Relaxed structures from a DFT study of the Si vacancy at the C core of the basal 90° Shockley partial in SiC (P63mc)

They can include metastable forms and reference structures, such as a clean host or a free molecule. Learned potentials proposed many of the starting structures, and made any amorphous part.

The defect in the dipole's cell (C448Si447), relaxed in r2SCAN:
895
Lattice="19.5527 -20.1928 -1.5565 17.7566 20.1928 1.5522 0 0 12.3107" pbc="T T T"
C 8.879 -5.482 -0.059
Si 8.863 -2.268 -0.147
C 17.585 -17.965 -0.009
Si 19.377 -17.344 -0.002
C 19.459 -15.45 -0.004
Si 15.941 -14.792 -0.008
Si 21.249 -14.828 -0.003
C 15.969 -12.901 -0.01
C 21.286 -12.925 -0.007
Si 14.205 -12.268 -0.012
Si 19.513 -12.288 -0.008
Si 24.859 -12.326 -0.013
C 14.2 -10.393 -0.015
C 19.519 -10.396 -0.011
C 24.868 -10.411 -0.01
Si 12.425 -9.778 -0.017
Si 17.74 -9.761 -0.013
Si 23.085 -9.763 -0.01
Si 28.433 -9.771 -0.012
C 12.403 -7.901 -0.024
C 17.715 -7.868 -0.015
C 23.075 -7.85 -0.01
C 28.441 -7.84 -0.007
Si 8.88 -7.336 -0.034
Si 14.159 -7.262 -0.019
Si 19.485 -7.239 -0.013
Si 24.857 -7.204 -0.008
Si 30.233 -7.21 -0.016
C 14.106 -5.38 -0.021
C 19.428 -5.349 -0.014
C 24.826 -5.291 -0.005
C 30.259 -5.292 -0.02
Si 5.411 -4.807 -0.014
Si 10.609 -4.808 -0.037
Si 15.853 -4.733 -0.018
Si 21.194 -4.707 -0.014
Si 32.081 -4.691 -0.01
Si 26.616 -4.622 0.03
C 5.502 -2.921 -0.004
C 10.575 -2.927 -0.05
C 15.731 -2.841 -0.015
C 21.075 -2.811 -0.018
C 32.164 -2.784 -0.014
Si 3.8 -2.24 0.018
Si 13.928 -2.228 -0.024
Si 19.252 -2.195 -0.015
Si 24.637 -2.118 0.008
Si 30.375 -2.108 -0.028
C 13.647 -0.351 0
C 19.04 -0.31 -0.013
C 36.02 -0.304 -0.002
C 26.561 -2.686 0.09
C 4.086 -0.353 0.079
Si 5.989 0.22 0.129
Si 27.169 0.536 0.369
C 8.058 -3.018 1.398
Si 25.076 0.533 1.399
C 20.24 -17.982 1.541
C 22.127 -15.472 1.539
C 16.809 -15.431 1.53
Si 23.928 -14.863 1.534
Si 18.588 -14.808 1.533
C 23.958 -12.95 1.529
C 13.325 -12.877 1.527
C 18.624 -12.912 1.53
Si 16.856 -12.277 1.528
Si 22.182 -12.301 1.531
C 11.546 -10.403 1.522
C 16.857 -10.393 1.525
C 22.191 -10.4 1.529
C 27.54 -10.422 1.526
Si 9.771 -9.799 1.521
Si 15.08 -9.767 1.522
Si 20.408 -9.763 1.528
Si 25.761 -9.764 1.528
C 9.759 -7.932 1.509
C 15.054 -7.881 1.516
C 20.388 -7.863 1.526
C 25.761 -7.84 1.53
Si 11.516 -7.298 1.512
Si 16.816 -7.248 1.521
Si 22.165 -7.229 1.527
Si 27.547 -7.194 1.536
C 6.253 -5.453 1.522
C 11.481 -5.425 1.504
C 16.758 -5.362 1.519
C 22.113 -5.333 1.527
C 27.555 -5.273 1.546
Si 8.021 -4.866 1.466
Si 13.21 -4.754 1.513
Si 18.514 -4.721 1.522
Si 23.888 -4.679 1.531
Si 29.383 -4.659 1.533
C 2.893 -2.871 1.548
C 13.1 -2.85 1.519
C 18.39 -2.828 1.521
C 23.769 -2.784 1.531
C 29.454 -2.761 1.534
Si 11.302 -2.246 1.508
Si 16.58 -2.208 1.52
Si 21.93 -2.175 1.526
Si 33.119 -2.174 1.529
C 16.344 -0.324 1.531
C 21.685 -0.293 1.522
C 33.366 -0.28 1.503
Si 14.501 0.291 1.538
Si 19.884 0.329 1.528
Si 35.169 0.336 1.528
Si 29.928 0.395 1.524
C 9.034 1.846 1.494
C 14.374 2.184 1.534
C 19.723 2.222 1.532
C 24.911 2.386 1.548
Si 10.769 2.709 1.516
Si 16.149 2.822 1.533
Si 21.468 2.865 1.533
Si 31.86 2.896 1.545
C 10.677 4.62 1.534
C 5.258 4.68 1.548
C 16.067 4.713 1.536
C 21.396 4.75 1.541
C 31.922 4.783 1.544
Si 7.069 5.271 1.52
Si 12.467 5.299 1.535
Si 17.838 5.355 1.537
Si 23.147 5.404 1.548
Si 28.427 5.461 1.547
C 7.085 7.202 1.533
C 12.44 7.214 1.539
C 17.798 7.251 1.54
C 23.119 7.284 1.545
C 28.426 7.326 1.541
Si 10.654 7.842 1.539
Si 16.014 7.87 1.54
Si 21.342 7.888 1.542
Si 26.651 7.92 1.546
C 10.657 9.762 1.543
C 16.007 9.765 1.543
C 21.329 9.766 1.542
C 26.643 9.782 1.537
Si 14.229 10.4 1.544
Si 19.558 10.397 1.543
Si 24.867 10.389 1.539
C 14.251 12.307 1.548
C 19.572 12.288 1.546
C 24.865 12.258 1.536
Si 16.04 12.929 1.548
Si 21.348 12.9 1.544
C 21.391 14.782 1.547
Si 6.376 -2.336 1.551
Si 27.66 -2.094 1.606
C 1.36 -0.318 1.556
C 10.827 -0.288 1.561
Si 3.173 0.297 1.572
C 3.366 2.187 1.562
C 30.085 2.289 1.558
Si 5.195 2.78 1.56
Si 26.663 2.992 1.6
C 26.666 4.848 1.572
C 16.096 14.824 1.551
Si 17.893 15.45 1.552
C 18.009 17.346 1.56
Si 16.261 17.994 1.556
C 28.156 -0.24 1.736
C 9.369 0.287 1.665
C 6.8 -0.489 1.79
C 8.355 -0.446 2.462
Si 8.814 -2.339 2.917
C 12.408 -7.91 3.046
Si 8.879 -7.335 3.045
C 8.873 -5.474 3.021
C 14.114 -5.389 3.045
Si 10.609 -4.82 3.041
Si 24.678 -2.122 3.04
C 24.406 -0.239 2.996
C 30.822 -0.249 3.015
Si 22.549 0.359 3.041
Si 7.936 2.677 3.018
C 7.967 4.605 3.037
C 17.581 -17.964 3.071
Si 19.374 -17.343 3.077
C 19.458 -15.45 3.074
Si 15.951 -14.779 3.07
Si 21.248 -14.827 3.076
C 15.976 -12.893 3.068
C 21.285 -12.925 3.071
Si 14.207 -12.27 3.067
Si 19.513 -12.289 3.07
Si 24.859 -12.324 3.066
C 14.203 -10.396 3.062
C 19.519 -10.396 3.067
C 24.868 -10.409 3.068
Si 12.428 -9.783 3.057
Si 17.739 -9.763 3.064
Si 23.085 -9.762 3.068
Si 28.432 -9.77 3.068
C 17.714 -7.87 3.061
C 23.074 -7.85 3.067
C 28.44 -7.839 3.076
Si 14.163 -7.269 3.051
Si 19.484 -7.24 3.063
Si 24.857 -7.205 3.068
Si 30.233 -7.21 3.077
C 19.426 -5.35 3.061
C 24.829 -5.294 3.067
C 30.261 -5.292 3.085
Si 5.407 -4.813 3.068
Si 15.857 -4.737 3.055
Si 21.192 -4.709 3.064
Si 32.087 -4.698 3.076
Si 26.619 -4.625 3.075
C 5.491 -2.933 3.085
C 10.563 -2.926 3.05
C 15.741 -2.843 3.056
C 21.068 -2.816 3.062
C 32.184 -2.803 3.081
C 26.569 -2.691 3.077
Si 3.784 -2.248 3.09
Si 13.943 -2.237 3.058
Si 19.248 -2.197 3.059
Si 30.413 -2.112 3.071
C 3.99 -0.353 3.119
C 13.629 -0.358 3.094
C 19.028 -0.313 3.055
C 36.01 -0.302 3.079
Si 0.516 0.319 3.099
Si 17.223 0.314 3.057
Si 32.567 0.361 3.054
C 6.071 2.125 3.096
C 11.671 2.131 3.092
C 17.067 2.207 3.066
C 22.354 2.246 3.074
C 32.714 2.256 3.079
C 27.528 2.377 3.147
Si 2.497 2.825 3.104
Si 13.459 2.787 3.081
Si 18.823 2.844 3.068
Si 24.07 2.929 3.097
Si 34.49 2.872 3.081
Si 29.278 3.001 3.093
C 13.379 4.682 3.076
C 18.741 4.731 3.075
C 24.031 4.801 3.098
C 29.301 4.853 3.082
Si 9.763 5.261 3.068
Si 15.159 5.337 3.076
Si 20.501 5.374 3.078
Si 25.783 5.446 3.105
Si 31.071 5.44 3.082
C 9.761 7.192 3.077
C 15.123 7.239 3.079
C 20.463 7.263 3.08
C 25.77 7.313 3.089
Si 7.981 7.846 3.075
Si 13.333 7.856 3.079
Si 18.684 7.879 3.079
Si 23.994 7.906 3.084
Si 29.31 7.925 3.08
C 13.331 9.763 3.082
C 18.672 9.766 3.081
C 23.983 9.773 3.078
Si 11.552 10.413 3.082
Si 16.899 10.4 3.082
Si 22.211 10.392 3.08
C 11.567 12.339 3.086
C 16.919 12.298 3.085
C 22.216 12.272 3.082
Si 13.366 12.949 3.085
Si 18.7 12.919 3.085
Si 23.988 12.872 3.075
C 13.411 14.85 3.087
C 18.754 14.808 3.09
Si 20.54 15.428 3.088
Si 15.223 15.467 3.089
C 15.331 17.366 3.092
Si 18.917 17.978 3.099
Si 5.783 0.24 3.164
Si 11.747 0.247 3.161
Si 27.876 0.564 3.442
Si 8.348 0.221 4.359
C 8.055 -2.992 4.497
Si 29.972 0.541 4.473
C 8.806 2.075 4.543
C 20.24 -17.98 4.617
C 22.127 -15.47 4.616
C 16.807 -15.433 4.609
Si 23.928 -14.859 4.615
Si 18.588 -14.81 4.613
C 13.323 -12.885 4.606
C 18.624 -12.913 4.609
C 23.959 -12.948 4.608
Si 16.857 -12.278 4.608
Si 22.182 -12.301 4.609
C 11.549 -10.404 4.598
C 16.857 -10.393 4.604
C 22.191 -10.399 4.607
C 27.538 -10.422 4.605
Si 9.772 -9.805 4.596
Si 15.081 -9.767 4.6
Si 20.408 -9.762 4.605
Si 25.76 -9.763 4.607
C 9.762 -7.943 4.581
C 15.054 -7.882 4.594
C 20.389 -7.86 4.603
C 25.759 -7.837 4.609
Si 11.523 -7.316 4.582
Si 16.817 -7.25 4.598
Si 22.167 -7.226 4.605
Si 27.542 -7.185 4.615
C 6.255 -5.457 4.6
C 11.5 -5.452 4.571
C 16.76 -5.365 4.595
C 22.12 -5.327 4.603
C 27.532 -5.249 4.625
Si 8.018 -4.861 4.554
Si 13.239 -4.789 4.591
Si 18.516 -4.724 4.599
Si 23.899 -4.672 4.604
Si 29.337 -4.608 4.61
C 2.892 -2.865 4.63
C 13.171 -2.909 4.596
C 18.397 -2.831 4.598
C 23.803 -2.769 4.594
C 29.337 -2.632 4.606
Si 11.408 -2.357 4.613
Si 6.372 -2.301 4.621
Si 16.594 -2.213 4.595
Si 21.941 -2.174 4.594
Si 33.13 -2.175 4.612
C 1.372 -0.319 4.649
C 16.383 -0.328 4.593
C 21.686 -0.294 4.569
C 33.366 -0.282 4.609
Si 14.569 0.293 4.601
Si 19.883 0.328 4.585
Si 35.167 0.337 4.622
Si 25.116 0.386 4.595
C 3.376 2.183 4.65
C 14.4 2.184 4.606
C 19.719 2.22 4.605
C 24.958 2.284 4.629
C 30.143 2.392 4.622
Si 10.692 2.694 4.606
Si 16.163 2.826 4.607
Si 21.461 2.865 4.61
Si 31.894 2.938 4.619
C 10.659 4.62 4.614
C 5.263 4.677 4.632
C 16.074 4.716 4.612
C 21.394 4.751 4.616
C 26.663 4.834 4.647
C 31.942 4.811 4.62
Si 7.071 5.273 4.606
Si 12.457 5.297 4.614
Si 17.842 5.358 4.614
Si 23.141 5.417 4.624
Si 28.426 5.45 4.63
C 7.086 7.204 4.612
C 12.438 7.215 4.617
C 17.8 7.252 4.618
C 23.115 7.291 4.622
C 28.426 7.319 4.621
Si 10.654 7.848 4.616
Si 16.015 7.872 4.617
Si 21.34 7.891 4.619
Si 26.651 7.917 4.624
C 10.657 9.766 4.62
C 16.007 9.766 4.62
C 21.327 9.768 4.619
C 26.643 9.778 4.613
Si 14.23 10.403 4.62
Si 19.557 10.397 4.62
Si 24.867 10.387 4.616
C 14.251 12.31 4.624
C 19.571 12.287 4.623
C 24.865 12.258 4.613
Si 16.04 12.93 4.624
Si 21.346 12.899 4.622
C 16.096 14.825 4.628
C 21.388 14.78 4.626
Si 17.893 15.451 4.629
C 18.008 17.35 4.637
Si 16.257 17.995 4.633
Si 27.377 -2.066 4.672
C 6.606 -0.407 4.705
Si 3.195 0.294 4.679
Si 5.207 2.775 4.654
Si 26.669 2.973 4.674
C 11.006 -0.527 4.811
C 26.892 -0.234 4.796
C 9.488 -0.563 5.538
Si 8.972 -2.39 5.978
C 17.585 -17.964 6.147
Si 15.941 -14.793 6.147
C 15.971 -12.902 6.145
C 21.286 -12.925 6.149
Si 14.206 -12.27 6.143
Si 19.514 -12.289 6.147
Si 24.859 -12.324 6.147
C 14.203 -10.396 6.14
C 19.519 -10.396 6.144
C 24.867 -10.41 6.146
Si 12.427 -9.785 6.138
Si 17.74 -9.762 6.142
Si 23.085 -9.762 6.146
Si 28.432 -9.771 6.145
C 12.407 -7.911 6.129
C 17.714 -7.869 6.139
C 23.074 -7.85 6.145
C 28.44 -7.839 6.149
Si 8.88 -7.352 6.117
Si 14.165 -7.276 6.135
Si 19.484 -7.24 6.141
Si 24.856 -7.204 6.147
Si 30.233 -7.21 6.14
C 8.886 -5.504 6.087
C 14.123 -5.399 6.134
C 19.428 -5.35 6.139
C 30.259 -5.292 6.136
Si 10.64 -4.885 6.127
Si 5.407 -4.813 6.139
Si 15.867 -4.743 6.137
Si 21.195 -4.708 6.141
Si 32.081 -4.691 6.146
C 10.651 -3.055 6.129
C 5.492 -2.926 6.147
C 15.768 -2.853 6.139
C 21.077 -2.812 6.136
C 32.165 -2.784 6.141
Si 13.986 -2.248 6.138
Si 19.256 -2.197 6.136
Si 30.375 -2.109 6.127
C 13.79 -0.36 6.148
C 19.049 -0.312 6.134
C 24.227 -0.262 6.098
C 30.645 -0.216 6.08
Si 17.237 0.313 6.139
Si 22.482 0.349 6.121
Si 32.501 0.372 6.127
C 11.699 2.126 6.13
C 17.07 2.206 6.146
C 22.344 2.245 6.145
Si 7.964 2.713 6.132
Si 13.473 2.8 6.14
Si 18.826 2.841 6.148
C 7.968 4.631 6.146
C 13.388 4.692 6.149
Si 19.378 -17.343 6.155
C 19.46 -15.45 6.152
Si 21.25 -14.828 6.155
C 24.826 -5.29 6.15
Si 26.616 -4.622 6.186
C 26.56 -2.686 6.245
Si 3.793 -2.24 6.176
Si 24.636 -2.118 6.163
C 4.073 -0.35 6.24
C 36.021 -0.303 6.156
Si 12.001 0.234 6.186
Si 0.513 0.321 6.178
C 6.113 2.13 6.209
C 32.702 2.258 6.157
C 27.515 2.353 6.225
Si 2.496 2.828 6.184
Si 24.064 2.933 6.15
Si 29.269 2.948 6.175
Si 34.486 2.869 6.162
C 18.743 4.73 6.153
C 24.028 4.803 6.156
C 29.294 4.822 6.168
Si 9.766 5.28 6.151
Si 15.165 5.342 6.151
Si 20.502 5.373 6.156
Si 25.783 5.444 6.179
Si 31.064 5.428 6.16
C 9.762 7.205 6.155
C 15.126 7.242 6.155
C 20.464 7.262 6.158
C 25.77 7.311 6.165
Si 7.981 7.848 6.157
Si 13.337 7.86 6.155
Si 18.684 7.879 6.157
Si 23.994 7.904 6.161
Si 29.311 7.925 6.157
C 13.334 9.764 6.158
C 18.672 9.766 6.159
C 23.983 9.771 6.156
Si 11.555 10.41 6.16
Si 16.899 10.4 6.16
Si 22.211 10.391 6.158
C 11.573 12.328 6.164
C 16.918 12.298 6.163
C 22.216 12.271 6.159
Si 13.368 12.947 6.165
Si 18.699 12.919 6.163
Si 23.989 12.868 6.154
C 13.417 14.847 6.169
C 18.753 14.809 6.167
Si 20.539 15.43 6.168
Si 15.226 15.466 6.169
C 15.338 17.364 6.173
Si 18.916 17.979 6.182
Si 5.955 0.234 6.308
Si 27.168 0.536 6.524
Si 9.443 0.185 7.378
C 8.064 -3.049 7.509
Si 8.023 -4.888 7.609
Si 25.074 0.533 7.555
C 8.989 2.07 7.598
C 20.242 -17.982 7.698
C 22.128 -15.472 7.697
C 16.809 -15.431 7.686
Si 23.931 -14.864 7.694
Si 18.588 -14.808 7.688
C 23.959 -12.952 7.688
C 13.326 -12.878 7.683
C 18.624 -12.912 7.686
Si 16.857 -12.278 7.683
Si 22.182 -12.302 7.688
C 11.548 -10.404 7.68
C 16.857 -10.394 7.681
C 22.192 -10.4 7.685
C 27.54 -10.423 7.685
Si 9.771 -9.803 7.677
Si 15.081 -9.769 7.68
Si 20.408 -9.763 7.684
Si 25.761 -9.765 7.685
C 9.761 -7.939 7.664
C 15.055 -7.885 7.677
C 20.387 -7.863 7.682
C 25.76 -7.84 7.686
Si 11.525 -7.32 7.675
Si 16.818 -7.251 7.679
Si 22.164 -7.229 7.683
Si 27.547 -7.194 7.692
C 6.252 -5.462 7.673
C 11.505 -5.462 7.673
C 16.763 -5.366 7.678
C 22.113 -5.333 7.683
C 27.555 -5.273 7.702
Si 13.236 -4.78 7.672
Si 18.519 -4.724 7.679
Si 23.887 -4.679 7.686
Si 29.383 -4.659 7.689
C 2.893 -2.872 7.705
C 13.168 -2.891 7.675
C 18.405 -2.832 7.678
C 23.769 -2.784 7.687
C 29.454 -2.761 7.689
Si 6.38 -2.362 7.693
Si 11.402 -2.306 7.657
Si 16.604 -2.213 7.681
Si 21.929 -2.176 7.682
Si 33.119 -2.174 7.685
C 11.199 -0.419 7.696
C 1.364 -0.318 7.718
C 16.403 -0.328 7.686
C 21.683 -0.294 7.678
C 33.366 -0.28 7.659
Si 3.18 0.296 7.745
Si 14.596 0.293 7.698
Si 19.882 0.328 7.684
Si 35.169 0.336 7.685
Si 29.927 0.395 7.679
C 3.37 2.188 7.724
C 14.394 2.187 7.683
C 19.722 2.22 7.688
C 30.085 2.289 7.714
C 24.91 2.386 7.703
Si 5.202 2.781 7.73
Si 10.769 2.759 7.667
Si 16.16 2.827 7.686
Si 21.467 2.864 7.689
Si 31.86 2.896 7.701
C 5.261 4.681 7.711
C 10.695 4.659 7.683
C 16.074 4.717 7.69
C 21.396 4.749 7.696
C 26.666 4.848 7.727
C 31.923 4.782 7.699
Si 7.071 5.276 7.694
Si 12.476 5.318 7.69
Si 17.842 5.358 7.692
Si 23.147 5.404 7.703
Si 28.427 5.461 7.703
C 7.085 7.206 7.698
C 12.447 7.227 7.694
C 17.801 7.253 7.695
C 23.119 7.283 7.7
C 28.427 7.326 7.696
Si 10.657 7.849 7.696
Si 16.016 7.872 7.695
Si 21.342 7.887 7.697
Si 26.651 7.918 7.702
C 10.658 9.767 7.7
C 16.008 9.766 7.698
C 21.328 9.765 7.697
C 26.643 9.779 7.692
Si 14.23 10.402 7.699
Si 19.558 10.396 7.698
Si 24.866 10.384 7.694
C 14.251 12.308 7.703
C 19.571 12.287 7.701
C 24.863 12.251 7.69
Si 16.04 12.93 7.703
Si 21.346 12.899 7.699
C 16.096 14.824 7.707
C 21.388 14.781 7.702
Si 17.893 15.45 7.709
C 18.008 17.346 7.717
Si 16.26 17.994 7.712
Si 27.659 -2.094 7.762
Si 26.663 2.991 7.755
C 6.797 -0.534 7.942
C 28.156 -0.24 7.891
C 8.348 -0.57 8.645
Si 8.816 -2.387 9.043
C 17.58 -17.964 9.226
Si 19.373 -17.342 9.232
C 19.457 -15.449 9.229
Si 15.951 -14.779 9.225
Si 21.246 -14.827 9.231
C 15.976 -12.893 9.224
C 21.284 -12.924 9.226
Si 14.208 -12.271 9.223
Si 19.512 -12.288 9.225
Si 24.864 -12.331 9.224
C 14.203 -10.396 9.22
C 19.519 -10.396 9.223
C 24.871 -10.414 9.224
Si 12.428 -9.783 9.219
Si 17.739 -9.763 9.221
Si 23.087 -9.765 9.223
Si 28.433 -9.771 9.224
C 12.409 -7.912 9.216
C 17.714 -7.87 9.219
C 23.075 -7.851 9.222
C 28.441 -7.839 9.231
Si 8.878 -7.336 9.199
Si 14.164 -7.27 9.215
Si 19.484 -7.241 9.22
Si 24.857 -7.206 9.224
Si 30.233 -7.21 9.233
C 8.874 -5.479 9.173
C 14.12 -5.392 9.213
C 19.426 -5.351 9.22
C 24.828 -5.294 9.223
C 30.261 -5.292 9.24
Si 5.409 -4.82 9.223
Si 10.613 -4.825 9.189
Si 15.863 -4.738 9.216
Si 21.192 -4.709 9.221
Si 32.087 -4.698 9.231
Si 26.619 -4.625 9.23
C 5.497 -2.946 9.233
C 10.569 -2.948 9.169
C 15.76 -2.847 9.218
C 21.07 -2.816 9.22
C 32.184 -2.803 9.236
C 26.568 -2.691 9.232
Si 3.795 -2.248 9.245
Si 13.972 -2.232 9.218
Si 19.251 -2.198 9.222
Si 24.677 -2.122 9.196
Si 30.413 -2.113 9.226
C 13.745 -0.349 9.234
C 19.033 -0.314 9.221
C 36.01 -0.302 9.236
C 24.405 -0.239 9.152
C 30.822 -0.249 9.171
Si 17.231 0.313 9.23
Si 22.547 0.358 9.198
Si 32.567 0.361 9.209
C 11.693 2.141 9.214
C 17.068 2.207 9.226
C 22.353 2.246 9.23
C 32.713 2.256 9.234
Si 7.979 2.631 9.184
Si 13.468 2.797 9.225
Si 18.823 2.843 9.226
Si 34.489 2.872 9.236
Si 29.278 3.001 9.248
C 7.98 4.584 9.214
C 13.389 4.691 9.228
C 18.742 4.731 9.231
C 29.301 4.853 9.238
Si 9.769 5.265 9.224
Si 15.165 5.341 9.231
Si 20.501 5.374 9.234
Si 31.071 5.44 9.238
C 9.762 7.196 9.232
C 15.126 7.243 9.234
C 20.464 7.263 9.236
C 25.77 7.313 9.245
Si 7.983 7.844 9.237
Si 13.336 7.86 9.235
Si 18.684 7.879 9.235
Si 23.994 7.904 9.239
Si 29.311 7.924 9.237
C 13.333 9.766 9.239
C 18.672 9.766 9.237
C 23.983 9.771 9.234
Si 11.553 10.414 9.239
Si 16.899 10.4 9.238
Si 22.21 10.39 9.236
C 11.568 12.339 9.242
C 16.918 12.298 9.241
C 22.214 12.268 9.236
Si 13.366 12.949 9.241
Si 18.699 12.918 9.241
Si 23.987 12.865 9.23
C 18.754 14.808 9.245
C 13.412 14.85 9.243
Si 20.54 15.427 9.245
Si 15.223 15.467 9.245
C 15.331 17.366 9.248
C 4.02 -0.355 9.284
Si 5.846 0.225 9.347
Si 11.899 0.245 9.253
Si 0.517 0.319 9.257
C 6.099 2.111 9.253
C 27.528 2.377 9.302
Si 2.501 2.824 9.263
Si 24.07 2.929 9.252
C 24.031 4.801 9.253
Si 25.783 5.446 9.261
Si 18.917 17.979 9.258
Si 27.876 0.564 9.598
C 8.059 -3.001 10.647
Si 8.659 0.014 10.556
Si 29.971 0.541 10.628
C 9.76 -7.934 10.74
Si 11.517 -7.298 10.746
C 11.486 -5.425 10.738
Si 8.022 -4.858 10.714
Si 13.222 -4.763 10.744
C 13.13 -2.88 10.739
Si 11.352 -2.265 10.713
C 11.003 -0.431 10.72
C 21.685 -0.293 10.729
Si 19.882 0.328 10.749
C 8.877 1.964 10.733
Si 10.712 2.683 10.743
C 20.24 -17.98 10.77
C 22.126 -15.47 10.769
C 16.807 -15.433 10.765
Si 23.928 -14.863 10.765
Si 18.587 -14.809 10.768
C 23.957 -12.951 10.761
C 13.322 -12.884 10.762
C 18.623 -12.912 10.765
Si 16.856 -12.277 10.763
Si 22.181 -12.302 10.764
C 11.547 -10.402 10.757
C 16.856 -10.392 10.761
C 22.192 -10.4 10.762
C 27.54 -10.425 10.76
Si 9.771 -9.8 10.753
Si 15.08 -9.765 10.758
Si 20.409 -9.762 10.761
Si 25.762 -9.765 10.762
C 15.054 -7.879 10.756
C 20.39 -7.861 10.759
C 25.76 -7.839 10.764
Si 16.816 -7.248 10.757
Si 22.167 -7.226 10.761
Si 27.543 -7.185 10.77
C 6.257 -5.457 10.756
C 16.759 -5.363 10.758
C 22.12 -5.328 10.76
C 27.532 -5.249 10.781
Si 18.514 -4.722 10.759
Si 23.899 -4.672 10.76
Si 29.337 -4.608 10.765
C 2.899 -2.868 10.784
C 18.394 -2.83 10.761
C 23.803 -2.769 10.751
C 29.336 -2.632 10.761
Si 6.38 -2.297 10.766
Si 16.588 -2.21 10.762
Si 21.941 -2.174 10.752
Si 33.13 -2.175 10.767
Si 27.377 -2.066 10.827
C 1.378 -0.319 10.803
C 16.375 -0.326 10.773
C 33.366 -0.282 10.764
Si 3.208 0.29 10.832
Si 14.552 0.293 10.778
Si 35.166 0.337 10.777
Si 25.116 0.386 10.751
C 3.385 2.181 10.805
C 14.395 2.187 10.765
C 19.718 2.221 10.764
C 24.958 2.285 10.784
C 30.143 2.392 10.777
Si 5.225 2.763 10.805
Si 16.159 2.826 10.765
Si 21.461 2.865 10.767
Si 31.894 2.938 10.775
Si 26.669 2.973 10.829
C 10.667 4.614 10.76
C 5.269 4.667 10.79
C 16.073 4.716 10.769
C 21.393 4.751 10.772
C 26.663 4.835 10.803
C 31.942 4.811 10.775
Si 7.086 5.241 10.769
Si 12.46 5.295 10.765
Si 17.841 5.357 10.771
Si 23.141 5.417 10.78
Si 28.427 5.45 10.786
C 7.091 7.186 10.775
C 12.439 7.213 10.771
C 17.801 7.252 10.773
C 23.115 7.291 10.778
C 28.426 7.32 10.778
Si 10.655 7.843 10.772
Si 16.016 7.872 10.774
Si 21.34 7.891 10.775
Si 26.652 7.918 10.781
C 10.657 9.763 10.777
C 16.008 9.766 10.776
C 21.327 9.767 10.775
C 26.643 9.779 10.771
Si 14.23 10.403 10.777
Si 19.557 10.397 10.776
Si 24.867 10.386 10.772
C 14.251 12.31 10.78
C 19.57 12.286 10.779
C 24.864 12.256 10.768
Si 16.04 12.93 10.78
Si 21.345 12.897 10.777
C 16.096 14.825 10.783
C 21.388 14.777 10.78
Si 17.893 15.451 10.785
C 18.008 17.349 10.794
Si 16.258 17.995 10.79
C 6.7 -0.428 10.87
C 26.892 -0.234 10.951
C 30.645 -0.216 12.235
C 24.229 -0.262 12.254
Si 0.512 0.321 12.328
Si 11.776 0.264 12.27
Si 17.221 0.315 12.307
Si 22.485 0.35 12.278
Si 32.5 0.372 12.282
C 11.688 2.148 12.279
C 17.065 2.207 12.306
C 22.345 2.246 12.301
C 32.702 2.258 12.313
Si 7.992 2.596 12.292
Si 2.496 2.827 12.332
Si 13.464 2.794 12.294
Si 18.823 2.841 12.305
Si 24.065 2.934 12.306
Si 29.269 2.948 12.331
Si 34.485 2.869 12.317
C 7.99 4.56 12.317
C 13.383 4.687 12.305
C 18.741 4.729 12.31
C 24.028 4.803 12.311
C 29.294 4.822 12.324
Si 9.769 5.253 12.303
Si 15.161 5.339 12.307
Si 20.501 5.373 12.312
Si 25.783 5.444 12.334
Si 31.064 5.429 12.316
C 9.762 7.188 12.311
C 15.124 7.24 12.311
C 20.464 7.262 12.314
C 25.77 7.312 12.321
Si 7.984 7.843 12.31
Si 13.334 7.854 12.31
Si 18.684 7.878 12.313
Si 23.994 7.905 12.317
Si 29.31 7.926 12.314
C 13.333 9.761 12.315
C 18.672 9.765 12.315
C 23.983 9.772 12.312
Si 11.555 10.408 12.316
Si 16.899 10.4 12.316
Si 22.211 10.391 12.314
C 11.573 12.327 12.32
C 16.918 12.298 12.319
C 22.217 12.271 12.315
Si 13.368 12.946 12.321
Si 18.7 12.919 12.318
Si 23.99 12.87 12.309
C 13.417 14.846 12.324
C 18.755 14.809 12.323
Si 20.542 15.429 12.322
Si 15.225 15.466 12.324
C 15.337 17.364 12.328
Si 18.921 17.979 12.336
C 6.123 2.111 12.364
C 27.515 2.354 12.381
